Relaxed structures from a DFT study of H2O adsorbed on Si-terminated CoSi2(111) precovered with 10.8 O per nm²

They can include metastable forms and reference structures, such as a clean host or a free molecule. Learned potentials proposed many of the starting structures, and made any amorphous part.

A slab (Co36H2O13Si72), relaxed in rev-vdW-DF2 with the first 54 atoms held:
123
Lattice="11.3475 0 0 -5.6737 9.8272 0 0 0 27.5" pbc="T T F"
Si 0 2.184 6
Si 3.783 2.184 6
Si 7.565 2.184 6
Si -1.891 5.46 6
Si 1.891 5.46 6
Si 5.674 5.46 6
Si -3.782 8.735 6
Si 0 8.735 6
Si 3.783 8.735 6
Co 1.891 1.092 6.772
Co 5.674 1.092 6.772
Co 9.456 1.092 6.772
Co 0 4.368 6.772
Co 3.783 4.368 6.772
Co 7.565 4.368 6.772
Co -1.891 7.643 6.772
Co 1.891 7.643 6.772
Co 5.674 7.643 6.772
Si 0 0 7.544
Si 3.783 0 7.544
Si 7.565 0 7.544
Si -1.891 3.276 7.544
Si 1.891 3.276 7.544
Si 5.674 3.276 7.544
Si -3.783 6.552 7.544
Si 0 6.552 7.544
Si 3.783 6.552 7.544
Si 1.891 1.092 9.088
Si 5.674 1.092 9.088
Si 9.456 1.092 9.088
Si 0 4.368 9.088
Si 3.783 4.368 9.088
Si 7.565 4.368 9.088
Si -1.891 7.643 9.088
Si 1.891 7.643 9.088
Si 5.674 7.643 9.088
Co 0 0 9.861
Co 3.783 0 9.861
Co 7.565 0 9.861
Co -1.891 3.276 9.861
Co 1.891 3.276 9.861
Co 5.674 3.276 9.861
Co -3.783 6.552 9.861
Co 0 6.552 9.861
Co 3.783 6.552 9.861
Si 0 2.184 10.633
Si 3.783 2.184 10.633
Si 7.565 2.184 10.633
Si -1.891 5.46 10.633
Si 1.891 5.46 10.633
Si 5.674 5.46 10.633
Si -3.782 8.735 10.633
Si 0 8.735 10.633
Si 3.783 8.735 10.633
Si 7.574 0.004 12.171
Si 5.718 3.233 12.19
Si -1.86 3.286 12.158
Si 1.909 3.258 12.175
Si 3.796 6.524 12.192
Si 7.564 6.55 12.159
Si 0.037 6.554 12.18
Si -1.885 9.808 12.173
Si 5.628 9.819 12.178
Co 0.003 2.183 12.946
Co 5.699 5.424 12.944
Co -1.873 5.491 12.92
Co -3.821 8.729 12.933
Co 3.784 2.153 12.96
Co 7.671 2.157 13.006
Co 1.918 5.428 12.961
Co 0.029 8.739 12.973
Co 3.725 8.714 12.968
Si 5.703 1.103 13.716
Si 0.002 4.376 13.683
Si 7.605 4.397 13.71
Si 5.646 7.6 13.724
Si -1.892 7.71 13.703
Si 1.886 1.062 13.762
Si 3.808 4.355 13.761
Si 1.827 7.551 13.808
Si 9.549 1.057 13.902
Si -1.927 5.634 15.133
Si 3.654 2.136 15.239
Si 0.156 2.165 15.221
Si 7.396 2.397 15.182
Si -3.846 8.623 15.208
Si 3.617 8.601 15.182
Si 1.862 5.266 15.305
Si 5.79 5.525 15.261
Si 0.064 8.809 15.274
Co -0.208 4.341 15.924
Co 5.792 1.162 15.991
Co 7.669 4.476 16.043
Co 5.502 7.72 16.029
Co -1.847 7.805 15.996
Co 3.975 4.268 16.061
Co 10.422 0.427 16.171
Co 1.748 0.888 16.203
Co 1.83 7.51 16.193
Si 3.752 6.41 16.578
Si 3.798 0.15 16.669
Si -0.096 6.441 16.731
O -1.878 3.65 16.773
Si 7.993 0.454 17.04
Si 9.868 2.222 17.47
O 1.861 8.85 17.627
O 5.29 8.86 17.583
O 7.642 5.398 17.715
Si 3.853 2.697 17.819
O 4.537 1.154 17.914
O 4.809 3.965 17.88
O -1.318 6.947 17.907
Si -4.52 9.301 17.979
O 8.535 1.554 18.214
Si -2.912 6.655 18.219
Si 1.222 1.876 18.271
O -0.221 2.654 18.478
O -3.679 8.02 18.631
O 2.496 2.814 18.742
O 1.133 0.535 19.254
H 8.123 5.177 20.008
O -2.743 6.034 19.993
H -3.141 6.635 20.655

A slab (Co36O12Si72), relaxed in rev-vdW-DF2 with the first 54 atoms held:
120
Lattice="11.3475 0 0 -5.6737 9.8272 0 0 0 27.5" pbc="T T F"
Si 0 2.184 6
Si 3.783 2.184 6
Si 7.565 2.184 6
Si -1.891 5.46 6
Si 1.891 5.46 6
Si 5.674 5.46 6
Si -3.782 8.735 6
Si 0 8.735 6
Si 3.783 8.735 6
Co 1.891 1.092 6.772
Co 5.674 1.092 6.772
Co 9.456 1.092 6.772
Co 0 4.368 6.772
Co 3.783 4.368 6.772
Co 7.565 4.368 6.772
Co -1.891 7.643 6.772
Co 1.891 7.643 6.772
Co 5.674 7.643 6.772
Si 0 0 7.544
Si 3.783 0 7.544
Si 7.565 0 7.544
Si -1.891 3.276 7.544
Si 1.891 3.276 7.544
Si 5.674 3.276 7.544
Si -3.783 6.552 7.544
Si 0 6.552 7.544
Si 3.783 6.552 7.544
Si 1.891 1.092 9.088
Si 5.674 1.092 9.088
Si 9.456 1.092 9.088
Si 0 4.368 9.088
Si 3.783 4.368 9.088
Si 7.565 4.368 9.088
Si -1.891 7.643 9.088
Si 1.891 7.643 9.088
Si 5.674 7.643 9.088
Co 0 0 9.861
Co 3.783 0 9.861
Co 7.565 0 9.861
Co -1.891 3.276 9.861
Co 1.891 3.276 9.861
Co 5.674 3.276 9.861
Co -3.783 6.552 9.861
Co 0 6.552 9.861
Co 3.783 6.552 9.861
Si 0 2.184 10.633
Si 3.783 2.184 10.633
Si 7.565 2.184 10.633
Si -1.891 5.46 10.633
Si 1.891 5.46 10.633
Si 5.674 5.46 10.633
Si -3.782 8.735 10.633
Si 0 8.735 10.633
Si 3.783 8.735 10.633
Si 7.581 0 12.168
Si 5.717 3.234 12.191
Si -1.865 3.28 12.158
Si 1.907 3.263 12.175
Si 3.799 6.526 12.193
Si 7.56 6.545 12.163
Si 0.03 6.552 12.179
Si -1.885 9.814 12.173
Si 5.637 9.818 12.178
Co 0.001 2.187 12.939
Co -1.881 5.477 12.922
Co -3.814 8.726 12.949
Co 7.667 2.15 12.999
Co 3.779 2.159 12.96
Co 1.915 5.434 12.958
Co 5.696 5.424 12.951
Co 0.036 8.742 12.962
Co 3.738 8.719 12.966
Si 5.697 1.106 13.715
Si 0.005 4.377 13.689
Si 7.597 4.385 13.721
Si 5.655 7.598 13.738
Si -1.885 7.696 13.669
Si 1.879 1.067 13.759
Si 3.803 4.358 13.762
Si 1.836 7.556 13.802
Si 9.547 1.067 13.897
Si -1.912 5.62 15.138
Si 3.628 2.137 15.237
Si 0.141 2.182 15.211
Si 7.405 2.361 15.186
Si -3.837 8.621 15.244
Si 3.623 8.618 15.174
Si 1.871 5.288 15.304
Si 5.783 5.526 15.274
Si 0.101 8.818 15.257
Co -0.186 4.362 15.934
Co -1.831 7.8 15.945
Co 5.759 1.166 15.989
Co 7.656 4.453 16.047
Co 5.491 7.749 16.049
Co 3.966 4.273 16.063
Co 10.4 0.458 16.177
Co 1.719 0.903 16.203
Co 1.854 7.536 16.189
Si 3.758 6.412 16.6
Si 3.754 0.133 16.651
O -1.87 3.677 16.762
Si -0.071 6.459 16.784
Si 8.047 0.494 17.049
Si 9.879 2.277 17.5
O 7.642 5.487 17.63
Si -2.985 6.899 17.629
O 1.848 8.898 17.593
O 5.235 8.912 17.584
Si 3.879 2.664 17.823
O 4.844 3.924 17.824
O 4.548 1.115 17.879
O -1.285 6.966 17.893
Si -4.574 9.321 18.021
O 8.557 1.587 18.233
Si 1.23 1.894 18.292
O -0.187 2.719 18.461
O -3.708 8.029 18.566
O 2.532 2.798 18.746
O 1.091 0.567 19.275
